Relaxed surfaces of Mn2Ga3 (Cmmm)

Miller indices refer to the conventional cell with roughly a = 2.8 Å, b = 18.8 Å, c = 2.8 Å. A slab's termination, or an adsorbate's site, needn't be the most stable one. Unless it was free, the lattice is the bulk crystal's, which may come from another functional.

A (010) slab (6 Ga and 4 Mn atoms, net moment 0.3 μB), relaxed in r2SCAN with the first 4 atoms held:
10
Lattice="2.7612 0 0 0 2.8203 0 0 0 30.8781" pbc="T T F"
Mn 0 1.41 12.498
Ga 1.381 0 14.29
Ga 0 0 16.589
Mn 1.381 1.41 18.38
Ga 1.381 0 7.079
Mn 0 1.41 8.891
Ga 1.381 0 10.698
Ga 0 0 20.181
Mn 1.381 1.41 21.987
Ga 0 0 23.799

A (170) slab (36 Ga and 24 Mn atoms), relaxed in r2SCAN with the first 20 atoms held:
60
Lattice="2.8203 0 0 0 27.0314 0 0 0 25.1832" pbc="T T F"
Ga 0 7.068 11.001
Ga 0 20.584 11.001
Mn 1.41 9.307 11.316
Mn 1.41 22.823 11.316
Ga 0 11.541 11.626
Ga 0 25.057 11.626
Mn 1.41 0.26 11.937
Mn 1.41 13.775 11.937
Ga 0 2.499 12.252
Ga 0 16.015 12.252
Ga 0 5.093 12.931
Ga 0 18.609 12.931
Mn 1.41 7.333 13.247
Mn 1.41 20.849 13.247
Ga 0 9.567 13.557
Ga 0 23.083 13.557
Mn 1.41 11.801 13.867
Mn 1.41 25.317 13.867
Ga 0 0.525 14.183
Ga 0 14.04 14.183
Ga 0 11.305 7.16
Ga 0 24.821 7.16
Mn 1.41 13.46 7.401
Mn 1.41 26.976 7.401
Ga 0 2.174 7.539
Ga 0 15.69 7.539
Mn 1.41 4.326 8.02
Mn 1.41 17.842 8.02
Ga 0 6.574 8.247
Ga 0 20.09 8.247
Ga 0 9.042 8.938
Ga 0 22.558 8.938
Mn 1.41 11.253 9.404
Mn 1.41 24.769 9.404
Ga 0 0.044 9.666
Ga 0 13.56 9.666
Mn 1.41 2.29 9.991
Mn 1.41 15.806 9.991
Ga 0 4.537 10.292
Ga 0 18.053 10.292
Ga 0 3.055 14.892
Ga 0 16.571 14.892
Mn 1.41 5.302 15.192
Mn 1.41 18.818 15.192
Ga 0 7.549 15.517
Ga 0 21.064 15.517
Mn 1.41 9.855 15.779
Mn 1.41 23.371 15.779
Ga 0 12.066 16.246
Ga 0 25.582 16.246
Ga 0 1.018 16.936
Ga 0 14.534 16.936
Mn 1.41 3.267 17.163
Mn 1.41 16.782 17.163
Ga 0 5.418 17.644
Ga 0 18.934 17.644
Mn 1.41 7.648 17.783
Mn 1.41 21.164 17.783
Ga 0 9.803 18.023
Ga 0 23.319 18.023

A (150) slab (30 Ga and 20 Mn atoms), relaxed in r2SCAN with the first 10 atoms held:
50
Lattice="2.8203 0 0 0 23.4033 0 0 0 23.4398" pbc="T T F"
Ga 0 7.773 11.599
Ga 0 19.475 11.599
Ga 0 3.258 11.72
Mn 1.41 5.512 11.657
Ga 0 14.959 11.72
Mn 1.41 17.214 11.657
Mn 1.41 1.003 11.783
Ga 0 10.444 11.841
Mn 1.41 12.705 11.783
Ga 0 22.146 11.841
Ga 0 6.504 7.05
Ga 0 11.057 6.972
Ga 0 18.205 7.05
Ga 0 22.759 6.972
Mn 1.41 8.77 7.12
Mn 1.41 20.472 7.12
Ga 0 1.928 7.248
Mn 1.41 4.19 7.228
Ga 0 13.63 7.248
Mn 1.41 15.892 7.228
Ga 0 9.448 9.318
Ga 0 21.149 9.318
Ga 0 4.937 9.435
Mn 1.41 7.178 9.42
Ga 0 16.639 9.435
Mn 1.41 18.879 9.42
Ga 0 0.385 9.559
Mn 1.41 2.648 9.576
Ga 0 12.086 9.559
Mn 1.41 14.35 9.576
Mn 1.41 3.868 13.864
Ga 0 6.131 13.881
Mn 1.41 15.569 13.864
Ga 0 17.833 13.881
Ga 0 1.578 14.005
Mn 1.41 11.04 14.02
Ga 0 13.28 14.005
Mn 1.41 22.741 14.02
Ga 0 8.769 14.121
Ga 0 20.471 14.121
Mn 1.41 2.326 16.212
Ga 0 4.587 16.192
Mn 1.41 14.027 16.212
Ga 0 16.289 16.192
Mn 1.41 9.447 16.319
Mn 1.41 21.149 16.319
Ga 0 0.012 16.39
Ga 0 11.714 16.39
Ga 0 7.16 16.468
Ga 0 18.862 16.468
